Relaxed structures: amorphous SiO2/HfO2 with an oxide layer of 50% B and 50% Pb

Each slab has the added oxide between SiO2 below and HfO2 above. Learned potentials melted, quenched and relaxed it. DFT then relaxed only its middle, for up to 12 steps.

A slab (B4Hf24O106Pb4Si24), relaxed in r2SCAN:
162
Lattice="10.5 0 0 0 10.5 0 0 0 30" pbc="T T F"
O 4.485 0.013 5.252
O 4.401 7.62 5.315
O 4.502 2.638 5.798
O 2.312 8.982 5.892
Si 3.951 9.093 5.851
O 3.802 5.15 5.994
Si 5.057 1.201 6.249
O 6.688 1.162 6.414
O 2.048 3.235 6.626
Si 3.596 3.694 6.643
Si 4.222 6.594 6.595
O 0.42 6.954 7.029
Si 1.615 8.083 7.101
O 8.996 0.065 7.301
O 10.227 4.294 7.252
O 5.656 6.439 7.338
O 4.698 9.013 7.315
O 8.428 6.353 7.527
O 2.917 7.122 7.51
Si 7.608 0.792 7.73
Si 0.862 3.185 7.726
O 4.47 0.941 7.766
Si 9.959 5.845 7.768
O 0.477 1.61 7.909
O 0.916 9.347 7.902
Si 10.395 0.1 8.163
O 4.059 3.789 8.19
Si 6.963 6.134 8.23
O 6.933 4.547 8.52
Si 5.059 10.08 8.462
O 8.03 2.126 8.601
O 6.671 10.283 8.629
O 1.39 3.783 9.153
O 10.316 5.888 9.329
Si 7.259 3.284 9.447
O 6.746 6.913 9.602
O 9.989 0.063 9.707
Si 4.309 3.158 9.687
O 5.833 2.607 9.827
O 4.441 9.969 9.958
Si 0.803 4.924 10.163
O 3.493 1.901 10.357
O 8.436 8.555 10.462
O 4.234 4.398 10.735
O 2.023 5.836 10.683
O 7.924 3.747 10.849
Si 7.641 7.23 10.907
Si 9.34 9.768 10.932
Si 3.764 0.454 11.081
O 0.016 4.265 11.398
O 8.598 6.049 11.374
O 2.383 10.289 11.53
Si 3.279 5.394 11.586
O 8.543 0.37 11.824
O 0.047 9.127 11.801
Si 9.009 4.492 12.003
O 4.103 6.713 11.993
O 6.611 7.644 12.079
O 4.649 0.569 12.484
Si 1.143 10.083 12.538
O 0.429 1.047 12.723
O 8.829 2.807 12.84
Pb 6.362 2.911 12.795
O 2.728 4.533 12.846
Si 9.337 1.281 12.943
Si 5.397 7.011 12.916
O 5.874 5.509 13.426
O 9.017 5.087 13.542
B 1.728 4.702 13.784
O 1.475 9.338 13.899
Si 4.75 0.62 14.146
Pb 9.748 7.271 14.106
O 5.103 8.039 14.074
O 1.391 5.963 14.222
O 8.93 0.703 14.386
O 1.203 3.587 14.387
O 6.342 0.583 14.518
O 4.093 2.022 14.634
B 6.233 5.118 14.721
O 6.656 3.823 14.861
O 3.962 9.964 14.978
O 7.898 8.903 15.231
Si 7.756 0.015 15.281
B 4.549 8.557 15.256
Pb 9.25 4.03 15.617
Hf 2.42 2.637 15.65
O 3.351 7.904 15.743
O 1.485 0.937 15.793
O 6.093 5.929 15.776
Hf 1.915 9.531 15.847
O 3.214 4.612 16.09
Hf 2.203 6.28 16.099
O 8.862 6.255 16.058
O 0.712 7.96 16.321
O 5.513 8.752 16.329
Hf 7.276 7.393 16.562
O 7.922 0.624 16.755
Pb 5.358 3.374 16.94
O 0.61 5.198 16.98
O 2.153 2.776 17.666
O 4.324 1.136 17.829
O 8.772 8.135 17.859
O 2.548 9.78 17.9
O 7.468 3.058 17.981
Hf 4.79 9.69 17.96
Hf 10.404 6.976 18.068
O 2.064 6.702 18.19
O 6.625 6.921 18.422
Hf 8.039 1.07 18.743
Hf 1.716 4.563 18.687
O 4.315 7.886 18.744
O 6.523 10.02 18.787
Hf 2.639 1.29 19.088
B 6.758 3.332 19.141
O 5.995 4.431 19.248
O 9.541 2.034 19.48
Hf 7.612 8.464 19.506
O 0.024 5.44 19.556
Hf 2.533 8.385 19.57
O 3.415 4.887 19.736
O 0.526 8.179 19.701
O 6.689 2.191 19.941
Hf 5.153 6.26 19.889
O 1.439 3.055 20.02
O 8.833 9.985 20.003
O 1.244 0.444 20.409
O 3.863 2.102 20.444
O 3.516 10.028 20.367
O 8.87 7.265 20.762
O 6.215 7.893 20.791
O 3.33 7.249 21.049
Hf 0.009 1.946 21.187
Hf 2.81 3.671 21.505
Hf 10.045 9.018 21.549
Hf 5.5 1.789 21.685
Hf 10.203 5.553 21.653
O 5.983 5.667 21.685
O 6.251 10.387 21.817
O 1.706 5.257 21.962
Hf 2.61 0.166 22.197
O 9.8 3.591 22.244
O 9.758 0.423 22.34
Hf 7.472 7.209 22.279
O 1.858 2.094 22.37
O 7.28 2.298 22.535
O 4.492 3.718 22.471
O 1.325 9.221 22.501
O 0.238 7.132 22.749
Hf 2.329 7.29 22.753
O 8.414 8.889 22.896
O 4.326 0.909 23.021
O 8.536 5.631 22.985
Hf 5.366 9.474 23.434
Hf 8.048 0.547 23.455
Hf 5.133 5.431 23.494
O 3.446 9.023 23.453
O 5.931 7.502 23.605
Hf 8.172 3.674 23.67
O 3.379 6.163 23.997
O 6.518 4.433 24.469
O 8.771 2.018 24.574
O 6.606 10.355 24.625

A slab (B4Hf24O106Pb4Si24), relaxed in r2SCAN:
162
Lattice="10.5 0 0 0 10.5 0 0 0 29" pbc="T T F"
O 0.985 2.749 5.157
O 1.237 5.369 5.284
O 4.037 5.784 5.355
O 2.121 0.061 5.531
O 10.129 0.573 5.532
O 2.299 7.861 5.509
O 9.185 4.072 5.74
O 6.572 4.59 5.843
Si 2.515 6.272 5.832
O 8.583 8.67 5.837
Si 1.067 1.28 5.867
O 7.373 2.01 5.919
Si 0.334 4.105 5.854
O 6.233 7.219 5.903
Si 5.492 5.781 6.169
Si 7.741 3.559 6.371
Si 1.964 9.177 6.406
Si 9.562 9.841 6.445
O 6.373 9.893 6.376
Si 7.108 8.425 6.535
Si 7.122 0.737 6.934
O 0.416 9.106 6.956
O 1.441 1.63 7.435
O 2.531 6.176 7.45
O 8.574 0.166 7.462
O 0.587 4.054 7.455
O 5.068 5.57 7.729
O 2.905 9.26 7.732
O 7.752 3.458 8.027
O 3.155 3.699 8
O 7.347 8.009 8.095
O 6.284 1.317 8.191
Si 1.657 3.068 8.172
Si 3.575 5.255 8.284
Si 6.828 2.606 9.055
Si 2.535 9.323 9.281
O 0.954 9.089 9.366
O 1.356 2.8 9.718
Si 7.759 7.812 9.668
O 5.617 3.376 9.822
O 3.284 5.498 9.842
O 2.712 0.206 10.12
O 7.613 6.24 10.069
O 3.446 8.271 10.119
O 9.258 8.288 10.075
O 7.853 2.267 10.234
O 9.458 0.355 10.281
Si 10.286 9.484 10.361
O 6.809 8.693 10.633
Si 8.938 1.593 11.178
Si 1.2 2.849 11.317
B 7.762 5.707 11.339
Si 5.707 3.742 11.429
Si 3.037 5.245 11.425
Si 2.118 0.088 11.642
O 10.125 2.61 11.625
O 7.022 4.624 11.705
Si 3.556 8.083 11.737
O 0.65 9.833 11.721
O 1.778 4.282 11.778
O 4.397 4.542 11.935
O 1.989 1.633 12.105
O 2.758 6.707 12.089
O 8.612 6.268 12.248
Si 6.369 8.757 12.197
O 5.776 2.375 12.27
O 5.04 7.83 12.289
O 3.035 9.487 12.431
O 5.966 10.288 12.468
O 8.174 1.204 12.555
Si 6.591 1.178 12.98
O 7.392 8.204 13.303
Si 8.17 6.817 13.748
Pb 0.802 8.313 14.255
O 6.467 1.269 14.564
O 7.387 5.719 14.627
O 9.415 7.073 14.76
O 10.319 4.513 14.944
O 2.088 5.234 14.956
O 10.043 10.11 15.15
Pb 9.696 2.136 15.172
B 1.139 4.364 15.301
B 5.53 1.573 15.538
O 5.186 2.861 15.857
O 1.424 3.212 16.044
Pb 3.978 5.362 15.984
Hf 8.828 5.379 16.089
O 1.909 8.565 16.077
B 9.426 9.63 16.239
O 8.117 3.495 16.297
O 8.173 9.096 16.325
O 4.98 0.638 16.369
Pb 4.973 8.901 16.671
O 10.1 9.554 17.52
O 7.541 6.302 17.556
O 10.015 4.376 17.734
O 2.837 6.555 17.67
O 10.111 1.788 17.844
Hf 4.91 2.41 17.823
O 10.184 6.995 17.821
O 6.892 1.464 17.909
O 2.949 1.559 17.903
Hf 1.56 8.156 17.907
Hf 1.402 2.935 18.061
O 3.549 4.008 18.078
Hf 8.408 8.188 18.132
Hf 8.313 2.979 18.266
O 3.486 9.187 18.324
O 6.425 9.003 18.446
O 6.252 3.848 18.551
Hf 10.176 0.313 19.319
Hf 2.979 0.241 19.405
Hf 6.832 0.192 19.424
Hf 3.08 5.575 19.361
Hf 6.799 5.585 19.371
Hf 10.186 5.59 19.365
O 1.274 9.587 19.432
O 1.378 4.336 19.493
O 8.579 9.584 19.608
O 4.917 1.185 19.706
O 8.477 4.376 19.716
O 4.947 6.371 19.799
O 1.338 1.61 19.855
O 8.462 1.582 19.897
O 1.45 6.845 19.859
O 8.43 6.9 19.893
O 3.174 0.362 21.526
O 6.683 0.365 21.524
O 10.184 0.365 21.519
O 3.172 5.614 21.528
O 6.681 5.619 21.524
O 10.178 5.618 21.53
O 3.176 2.886 21.726
O 6.679 2.89 21.716
O 10.177 2.893 21.718
O 3.186 8.139 21.723
O 6.686 8.142 21.714
O 10.189 8.14 21.722
Hf 1.425 1.772 22.009
Hf 4.929 1.774 22.011
Hf 8.431 1.774 22.005
Hf 1.435 7.023 22.016
Hf 4.935 7.025 22.009
Hf 8.435 7.025 22.01
Hf 3.177 4.357 23.111
Hf 6.68 4.359 23.105
Hf 10.178 4.358 23.111
Hf 3.187 9.608 23.111
Hf 6.688 9.607 23.106
Hf 10.188 9.611 23.107
O 1.43 0.397 23.48
O 4.932 0.399 23.479
O 8.44 0.399 23.475
O 1.423 3.206 23.538
O 4.931 3.21 23.536
O 8.427 3.208 23.534
O 1.429 5.647 23.488
O 4.928 5.649 23.477
O 8.426 5.651 23.483
O 1.44 8.455 23.543
O 4.942 8.458 23.538
O 8.435 8.458 23.536

A slab (B4Hf24O106Pb4Si24), relaxed in r2SCAN:
162
Lattice="10.5 0 0 0 10.5 0 0 0 29" pbc="T T F"
O 5.09 1.649 5.232
O 2.459 2.173 5.248
O 3.092 10.142 5.215
O 7.808 2.2 5.497
O 2.63 7.328 5.522
Si 3.602 1.123 5.718
O 10.441 2.784 5.812
O 6.095 4.151 5.759
Si 6.279 2.517 5.949
O 2.141 4.635 5.906
O 9.418 0.23 5.976
O 0.182 6.115 5.968
Si 1.507 3.139 6.145
Si 3.26 8.761 6.065
Si 9.194 1.832 6.274
Si 1.749 6.162 6.298
O 4.846 8.746 6.289
O 8.343 5.433 6.405
O 9.32 8.074 6.532
Si 6.777 5.261 6.749
O 6.265 6.781 6.705
O 7.219 9.412 6.827
Si 9.443 6.507 6.904
Si 8.832 9.543 6.928
Si 6.088 8.315 7.195
O 3.617 1.126 7.348
O 6.202 2.205 7.548
O 2.619 8.9 7.543
O 1.699 2.822 7.74
O 8.988 1.961 7.899
O 1.749 6.509 7.905
O 6.53 4.688 8.249
Si 3.077 2.262 8.376
O 9.324 9.931 8.427
O 4.138 3.494 8.476
O 9.465 6.393 8.535
Si 5.746 3.326 8.626
Si 2.61 7.685 8.617
O 5.972 8.357 8.828
O 3.969 6.852 8.931
Si 9.306 0.979 9.152
Si 0.202 6.423 9.677
O 2.913 1.481 9.771
O 0.587 4.825 9.776
O 1.419 7.662 9.8
O 10.487 1.926 9.851
Si 5.054 7.595 9.92
O 6.041 2.783 10.101
O 8.214 0.765 10.332
Si 0.239 3.422 10.582
O 5.75 6.421 10.805
O 4.306 8.613 10.866
O 10.026 6.835 11.134
Si 2.662 1.898 11.307
O 1.69 3.167 11.35
O 9.494 3.705 11.531
Si 5.697 2.668 11.662
O 4.184 2.054 11.936
Si 8.067 0.702 11.955
O 1.826 0.689 12.051
O 3.572 5.658 12.117
Si 5.205 5.686 12.133
O 0.123 9.258 12.205
O 5.762 4.17 12.272
O 6.899 1.839 12.377
Si 0.082 7.666 12.399
O 9.556 1.097 12.584
O 7.572 9.828 12.569
Pb 3.365 9.258 12.703
Si 0.396 0.235 12.844
O 1.688 7.358 12.759
O 1.127 4.937 13.218
Si 2.409 5.949 13.213
Pb 8.851 4.494 13.4
O 5.72 6.499 13.447
O 9.66 7.136 13.643
B 1.241 3.834 14.06
O 2.449 3.288 14.304
O 0.863 0.201 14.368
Pb 6.421 9.425 14.38
O 0.099 3.469 14.706
O 3.032 6.008 14.674
B 5.582 6.141 14.8
B 9.721 7.366 15.042
O 5.649 4.831 15.183
O 3.117 9.021 15.416
O 0.121 8.24 15.521
O 5.401 7.11 15.676
O 8.008 9.45 15.704
Hf 3.438 4.171 15.781
O 8.91 6.595 15.808
O 8.429 2.784 15.922
Hf 1.348 9.688 16.016
O 4.695 2.75 16.157
Hf 6.585 3.297 16.377
Hf 10.261 3.016 16.734
Hf 3.784 7.702 16.8
B 8.074 9.273 17.046
O 1.897 3.65 17.098
O 3.341 5.707 17.232
O 1.149 0.841 17.253
O 9.877 4.679 17.568
O 7.03 4.77 17.629
O 1.965 8.347 17.577
O 6.546 1.662 17.678
O 7.501 8.136 17.679
Hf 8.633 6.251 17.774
O 8.705 10.223 17.805
O 4.8 8.903 17.999
O 9.724 2.063 18.678
O 9.89 7.419 18.697
Hf 2.607 4.632 18.77
O 4.399 3.73 18.927
Hf 7.907 1.165 19.011
Pb 4.633 1.409 18.969
Hf 0.963 1.241 19.205
O 4.93 6.487 19.23
Hf 1.06 8.013 19.302
Hf 6.138 8.124 19.25
Hf 6.039 4.82 19.408
O 1.999 2.833 19.722
O 7.421 6.401 19.726
O 1.988 6.324 19.753
O 1.651 9.949 19.797
O 7.002 10.001 19.83
O 7.112 2.941 19.865
O 0.626 1.183 21.444
O 0.621 4.679 21.444
O 0.623 8.18 21.445
O 5.875 1.178 21.455
O 5.871 4.673 21.457
O 5.872 8.169 21.457
O 3.155 1.178 21.639
O 8.403 1.176 21.649
O 3.151 4.682 21.642
O 3.152 8.18 21.641
O 8.398 4.673 21.657
O 8.401 8.175 21.652
Hf 2.037 2.929 21.923
Hf 7.287 2.923 21.944
Hf 2.036 6.43 21.925
Hf 7.286 6.424 21.943
Hf 2.038 9.93 21.925
Hf 7.29 9.925 21.939
Hf 4.621 1.176 23.036
Hf 9.879 1.177 23.034
Hf 4.62 4.677 23.038
Hf 9.878 4.674 23.036
Hf 4.62 8.176 23.038
Hf 9.877 8.176 23.035
O 0.674 2.929 23.401
O 5.916 2.923 23.416
O 0.672 6.427 23.402
O 5.917 6.422 23.416
O 0.672 9.932 23.4
O 5.916 9.926 23.407
O 3.474 2.929 23.452
O 8.731 2.923 23.469
O 3.474 6.43 23.457
O 8.732 6.427 23.465
O 3.473 9.928 23.46
O 8.73 9.928 23.465

A slab (B4Hf24O106Pb4Si24), relaxed in r2SCAN:
162
Lattice="10.5 0 0 0 10.5 0 0 0 29" pbc="T T F"
O 4.387 8.602 5.186
O 2.157 7.042 5.326
O 7.006 9.18 5.351
O 1.742 9.541 5.404
O 4.971 0.527 5.596
O 9.665 8.575 5.613
Si 2.89 8.423 5.761
Si 5.517 9.542 5.902
O 5.868 2.868 6.04
O 10.315 5.756 6.005
O 10.125 0.453 6.133
O 2.182 4.626 6.065
O 7.888 6.806 6.109
O 8.047 4.34 6.21
Si 8.16 8.385 6.184
Si 0.329 9.527 6.223
O 3.144 2.26 6.348
Si 1.388 6 6.303
Si 4.702 1.822 6.507
O 0.4 2.81 6.524
Si 8.85 5.644 6.674
Si 1.938 3.24 6.828
Si 7.188 3.207 6.932
Si 9.874 1.693 7.105
O 8.286 2.009 7.088
O 3.113 8.473 7.378
O 5.635 9.435 7.516
O 1.496 6.551 7.834
O 8.072 8.752 7.779
O 0.643 9.047 7.761
O 4.987 1.571 8.1
O 8.966 5.626 8.297
Si 1.843 8.073 8.302
O 1.97 3.516 8.413
O 6.578 3.609 8.402
O 10.328 1.296 8.59
Si 6.776 9.222 8.643
Si 5.52 2.656 9.21
O 7.076 0.085 9.408
Si 2.609 3.114 9.816
O 4.192 3.381 9.764
O 6.492 8.108 9.774
Si 9.087 5.469 9.865
O 2.126 8.199 9.873
Si 0.464 1.188 10.083
O 2.066 1.583 10.08
O 0.102 5.917 10.23
O 8.844 3.935 10.334
O 6.162 2.088 10.585
O 0.011 10.279 10.693
O 7.982 6.231 10.753
Si 6.767 0.628 10.9
O 2.076 4.148 10.916
Si 7.41 7.691 11.057
O 10.42 2.2 11.243
O 8.668 8.651 11.317
Si 1.088 5.331 11.376
Si 2.439 8.055 11.477
O 8.171 0.697 11.665
Si 9.497 3.414 11.709
O 4.046 8.158 11.668
O 5.723 10.212 11.728
Si 9.342 10.049 11.824
O 1.949 6.546 11.951
O 0.023 4.545 12.359
O 6.457 7.718 12.37
Si 5.25 8.845 12.496
O 1.75 9.09 12.452
O 8.494 3.13 12.936
O 9.768 10.071 13.355
Pb 1.377 2.535 13.918
O 2.652 4.357 14.026
O 4.984 9.133 14.045
B 8.751 3.737 14.156
Pb 5.746 5.226 14.296
Pb 0.77 8.704 14.335
O 7.999 4.784 14.602
O 3.13 6.946 14.848
O 9.809 3.403 14.963
Si 2.272 5.546 15.034
O 0.707 5.885 15.027
O 2.703 9.905 15.478
Hf 4.138 8.37 15.71
O 5.857 7.055 15.779
Pb 8.709 0.156 16.008
O 2.143 1.717 16.021
O 8.302 7.135 16.016
B 2.925 0.587 16.138
Hf 9.555 5.326 16.104
O 5 3.962 16.177
O 2.778 5.004 16.524
B 7.01 7.071 16.531
O 7.259 1.855 16.845
B 3.799 4.146 16.811
O 4.01 0.608 17.024
O 8.053 4.673 17.385
O 0.044 4.015 17.522
O 10.357 6.534 17.548
O 7.479 9.5 17.484
Hf 5.477 2.316 17.638
O 10.235 9.402 17.611
O 10.248 1.564 17.7
O 3.791 8.372 17.714
O 3.588 3.272 17.865
O 6.971 7.033 17.901
Hf 1.565 2.628 17.98
Hf 8.649 2.826 18.115
Hf 8.946 7.85 18.082
O 1.878 0.846 18.946
O 6.427 3.411 18.938
Hf 3.605 10.135 19.038
O 5.358 0.922 19.108
Hf 10.356 0.082 19.169
Hf 7.11 5.365 19.214
O 8.493 1.091 19.336
Hf 0.183 5.292 19.263
O 1.941 6.177 19.327
Hf 6.987 10.212 19.287
O 5.191 5.92 19.384
Hf 3.617 7.082 19.42
O 8.885 6.439 19.584
O 1.455 3.571 19.679
O 8.944 3.866 19.768
O 2.239 8.844 19.767
O 5.26 8.929 19.765
O 8.835 9.096 19.756
O 0.108 4.976 21.372
O 3.609 4.976 21.373
O 7.111 4.973 21.372
O 0.117 10.227 21.367
O 3.616 10.222 21.368
O 7.11 10.225 21.37
O 3.612 2.448 21.559
O 7.107 2.448 21.563
O 0.109 2.45 21.565
O 0.106 7.699 21.566
O 3.61 7.697 21.569
O 7.114 7.695 21.56
Hf 1.86 3.566 21.852
Hf 5.359 3.567 21.854
Hf 8.858 3.565 21.854
Hf 1.859 8.813 21.851
Hf 5.362 8.813 21.852
Hf 8.859 8.815 21.851
Hf 3.612 0.978 22.95
Hf 0.111 0.978 22.952
Hf 7.108 0.98 22.954
Hf 0.105 6.228 22.957
Hf 3.607 6.227 22.959
Hf 7.11 6.229 22.956
O 1.857 4.932 23.327
O 5.356 4.935 23.328
O 8.857 4.935 23.327
O 1.864 10.182 23.323
O 5.363 10.185 23.325
O 8.864 10.188 23.319
O 1.864 2.124 23.375
O 5.357 2.128 23.381
O 8.857 2.128 23.381
O 1.853 7.374 23.381
O 5.362 7.376 23.379
O 8.855 7.38 23.386

A slab (B4Hf24O106Pb4Si24), relaxed in r2SCAN:
162
Lattice="10.5 0 0 0 10.5 0 0 0 29" pbc="T T F"
O 1.002 2.716 5.237
O 2.104 0.169 5.3
O 2.278 7.878 5.259
O 9.487 4.816 5.354
O 1.642 5.239 5.366
O 3.65 2.209 5.502
O 10.461 9.365 5.562
Si 0.465 4.179 5.779
Si 1.547 9.244 5.841
Si 2.14 1.703 5.852
O 4.192 6.049 5.944
O 9.032 7.354 5.945
O 7.857 9.764 5.908
O 6.905 5.936 6.002
Si 2.596 6.413 5.964
O 5.622 3.816 6.101
Si 8.516 5.862 6.215
O 6.033 1.217 6.274
Si 4.952 2.414 6.45
Si 9.152 8.893 6.373
Si 5.515 5.344 6.617
Si 6.982 0.121 6.976
O 0.287 3.91 7.369
O 1.738 9.137 7.444
O 2.01 1.713 7.488
O 2.138 6.531 7.519
O 8.753 5.523 7.779
O 6.092 9.52 7.806
O 8.085 0.843 7.96
O 4.447 2.524 8
O 9.304 9.105 8.009
O 5.449 5.414 8.253
Si 2.284 7.912 8.341
O 3.814 0.083 8.368
Si 3.244 1.565 8.53
Si 9.769 4.477 8.47
O 3.886 8.082 8.59
Si 4.805 9.402 8.777
Si 8.813 10.27 8.997
O 9.221 3.238 9.335
O 10.443 5.555 9.568
O 1.573 7.715 9.74
Si 5.692 5.04 9.841
O 2.738 2.067 9.955
O 10.119 10.475 9.952
O 6.971 4.07 10.12
O 7.661 9.867 10.081
O 4.422 4.127 10.358
O 4.917 9.7 10.397
Si 0.494 6.759 10.485
Si 8.233 3.23 10.637
O 5.826 6.364 10.7
Si 3.629 2.907 11.022
O 7.806 1.737 11.084
O 10.025 7.934 11.097
Si 10.248 9.559 11.328
Si 7.685 0.178 11.506
O 4.58 1.728 11.64
O 1.341 6.038 11.675
Si 4.82 0.119 11.768
O 9.051 3.848 11.89
O 1.187 9.896 11.944
O 2.563 3.598 12.021
Pb 4.349 7.265 12.005
O 9.008 10.102 12.272
O 6.33 10.413 12.343
Si 1.863 4.898 12.661
O 3.674 9.941 12.701
Si 2.113 10.186 13.259
Si 9.511 3.811 13.447
O 0.636 4.321 13.548
O 2.122 1.236 13.697
O 2.93 5.612 13.659
O 5.377 7.119 14.001
O 9.871 2.344 14.058
O 5.845 3.973 14.307
B 6.429 2.85 14.369
O 8.712 4.777 14.369
O 7.008 1.746 14.459
O 1.486 9.328 14.452
Hf 1.295 2.551 14.839
B 3.336 5.023 14.889
B 4.388 7.15 14.931
O 2.827 3.824 15.196
Pb 8.901 0.418 15.34
O 3.61 8.173 15.251
Pb 7.038 5.709 15.422
O 4.146 5.87 15.63
Hf 1.936 8.716 16.337
O 0.634 1.713 16.427
O 10.4 9.379 16.898
Pb 4.898 2.404 17.22
O 8.533 1.273 17.33
O 2.862 10.153 17.347
O 1.187 7.133 17.428
O 6.288 4.495 17.495
O 6.007 0.258 17.628
O 8.956 4.185 17.596
O 9.04 7.484 17.565
O 3.668 4.254 17.706
O 6.141 7.574 17.715
B 9.473 8.823 17.703
O 0.938 4.127 17.828
O 3.605 7.618 17.759
Hf 10.046 2.518 18.019
Hf 10.201 5.795 18.103
Hf 4.76 5.857 18.09
Hf 4.899 9.213 18.171
O 8.681 9.403 18.708
Hf 7.443 0.718 19.037
O 3.376 2.061 19.015
Hf 7.473 4.099 19.145
Hf 2.414 3.897 19.184
Hf 7.54 7.56 19.182
Hf 2.263 0.382 19.251
Hf 2.232 7.524 19.294
O 6.186 2.375 19.463
O 8.689 2.394 19.526
O 8.659 5.846 19.462
O 0.901 2.114 19.559
O 3.391 5.8 19.595
O 1.001 9.24 19.629
O 6.125 5.835 19.674
O 0.845 5.936 19.718
O 6.297 9.273 19.696
O 3.598 9.366 19.688
O 2.074 0.555 21.324
O 7.321 0.551 21.312
O 2.077 4.052 21.331
O 7.324 4.058 21.315
O 2.074 7.548 21.324
O 7.322 7.549 21.319
O 4.794 0.543 21.513
O 10.05 0.553 21.514
O 4.799 4.046 21.521
O 10.051 4.05 21.518
O 4.798 7.544 21.519
O 10.049 7.551 21.512
Hf 0.667 2.301 21.813
Hf 5.91 2.295 21.796
Hf 0.668 5.801 21.809
Hf 5.917 5.796 21.807
Hf 0.665 9.3 21.804
Hf 5.912 9.296 21.802
Hf 3.33 0.542 22.909
Hf 8.577 0.55 22.898
Hf 3.333 4.043 22.914
Hf 8.578 4.05 22.901
Hf 3.33 7.542 22.91
Hf 8.58 7.55 22.901
O 2.038 2.295 23.288
O 4.482 2.29 23.332
O 7.285 2.302 23.264
O 9.726 2.299 23.334
O 2.038 5.802 23.286
O 4.481 5.792 23.337
O 7.287 5.801 23.28
O 9.727 5.802 23.328
O 2.038 9.3 23.276
O 4.481 9.292 23.334
O 7.286 9.306 23.27
O 9.727 9.3 23.327

A slab (B4Hf24O106Pb4Si24), relaxed in r2SCAN:
162
Lattice="10.5 0 0 0 10.5 0 0 0 29" pbc="T T F"
O 3.56 4.599 5.091
O 1.228 3.155 5.294
O 6.222 5.467 5.345
O 5.62 2.829 5.417
O 1.014 5.761 5.444
O 0.452 0.403 5.688
Si 5.069 4.354 5.737
Si 2.032 4.522 5.743
O 6.392 0.08 5.802
O 8.871 6.285 5.759
O 6.923 8.059 5.866
O 0.21 8.219 5.949
Si 7.275 6.494 6.1
Si 10.4 6.647 6.245
Si 0.953 1.858 6.255
Si 6.131 1.59 6.369
Si 10.399 9.663 6.621
Si 7.186 9.444 6.681
O 8.786 9.761 6.791
O 2.431 1.623 6.864
O 7.603 1.926 6.928
O 10.278 2.245 7.309
O 4.848 4.446 7.344
O 2.263 4.556 7.355
O 5.017 1.381 7.523
O 8.531 4.134 7.684
O 7.056 6.276 7.692
Si 8.781 2.547 7.816
O 0.083 6.417 7.855
Si 3.51 1.493 8.056
O 0.661 9.747 8.067
O 6.623 9.384 8.216
Si 3.548 4.322 8.313
Si 7.683 5.137 8.622
O 3.064 0.186 8.866
O 3.448 2.837 8.961
Si 1.598 10.107 9.297
O 8.866 1.958 9.351
O 3.615 5.454 9.435
Si 10.366 5.952 9.395
O 6.611 4.455 9.6
O 8.768 5.843 9.626
Si 6.748 9.981 9.724
O 0.62 4.604 9.921
O 6.246 1.028 9.981
O 2.143 8.815 10.045
O 8.353 9.999 10.085
O 0.504 0.454 10.15
Si 9.394 0.75 10.341
O 0.322 7.098 10.444
O 5.755 9.115 10.706
Si 3.611 5.479 11.052
Si 1.62 7.769 11.123
B 5.872 1.539 11.21
Si 6.355 4.339 11.219
O 5.776 2.856 11.455
Si 1.023 4.212 11.495
O 2.907 6.864 11.503
O 2.652 4.327 11.631
O 5.117 5.357 11.601
O 0.766 2.663 11.777
O 9.334 1.033 11.943
O 7.634 4.615 12.11
Si 5.133 9.648 12.133
O 5.553 0.707 12.25
O 3.533 9.619 12.432
O 0.28 5.178 12.529
O 1.139 8.505 12.47
Si 0.117 1.606 12.807
Pb 8.892 6.174 12.84
O 1.266 0.485 13.158
O 5.883 8.73 13.224
Si 2.103 9.604 13.245
O 10.109 2.273 14.168
B 6.125 8.766 14.559
Pb 3.123 6.603 14.733
O 2.288 8.989 14.725
O 6.733 9.78 15.201
O 5.683 7.693 15.292
Pb 0.273 8.691 15.868
O 7.582 5.922 16.04
O 1.373 6.548 16.032
Hf 10.075 2.258 16.154
Pb 6.337 2.492 16.189
O 4.77 5.633 16.31
Si 6.124 6.511 16.324
O 0.682 0.564 16.391
O 8.27 1.409 16.459
B 6.299 9.865 16.547
O 1.398 3.266 16.745
O 5.085 10.419 16.753
O 9.585 4.193 16.97
B 2.55 2.971 17.441
O 7.104 9.425 17.561
Hf 1.196 5.31 17.67
O 2.903 1.705 17.832
O 3.184 4.105 17.793
O 6.439 4.144 17.896
Hf 8.313 5.31 17.957
O 6.237 6.855 17.975
O 9.972 6.621 18.116
O 6.388 1.47 18.287
O 9.918 1.759 18.265
Hf 1.145 0.519 18.396
O 2.855 6.53 18.386
Hf 8.278 0.419 18.498
Hf 4.636 5.354 18.532
O 10.21 9.553 18.453
Hf 4.452 0.462 18.642
O 2.626 9.708 18.733
O 0.74 4.434 19.388
O 8.316 4.054 19.587
O 4.907 9.265 19.579
Hf 3.068 7.989 19.748
Hf 9.814 7.955 19.693
Hf 6.542 8.112 19.685
Hf 6.444 2.957 19.767
Hf 10.047 2.996 19.873
O 8.135 9.331 19.86
O 4.968 4.202 20.02
O 8.143 6.757 20.044
O 1.012 1.448 20.178
O 4.877 1.509 20.227
O 8.207 1.544 20.196
O 4.773 6.822 20.15
O 1.181 7.394 20.213
O 2.961 2.747 21.863
O 6.464 2.751 21.86
O 9.955 2.753 21.864
O 2.977 7.996 21.856
O 6.471 8 21.856
O 9.963 8.001 21.863
O 2.966 0.221 22.052
O 6.47 0.224 22.051
O 9.968 0.223 22.055
O 2.97 5.469 22.056
O 6.47 5.471 22.059
O 9.97 5.475 22.066
Hf 1.217 1.337 22.346
Hf 4.718 1.338 22.341
Hf 8.218 1.343 22.343
Hf 1.222 6.584 22.346
Hf 4.721 6.587 22.343
Hf 8.218 6.59 22.348
Hf 2.967 4.001 23.449
Hf 6.466 4.001 23.448
Hf 2.972 9.249 23.441
Hf 6.471 9.252 23.441
Hf 9.969 9.254 23.446
Hf 9.965 4.002 23.453
O 1.211 2.705 23.819
O 4.717 2.707 23.816
O 8.211 2.709 23.821
O 1.227 7.955 23.813
O 4.725 7.958 23.814
O 8.215 7.96 23.82
O 1.221 5.147 23.878
O 4.716 5.151 23.874
O 8.216 5.152 23.878
O 1.219 10.396 23.872
O 4.719 10.4 23.866
O 8.221 10.403 23.869
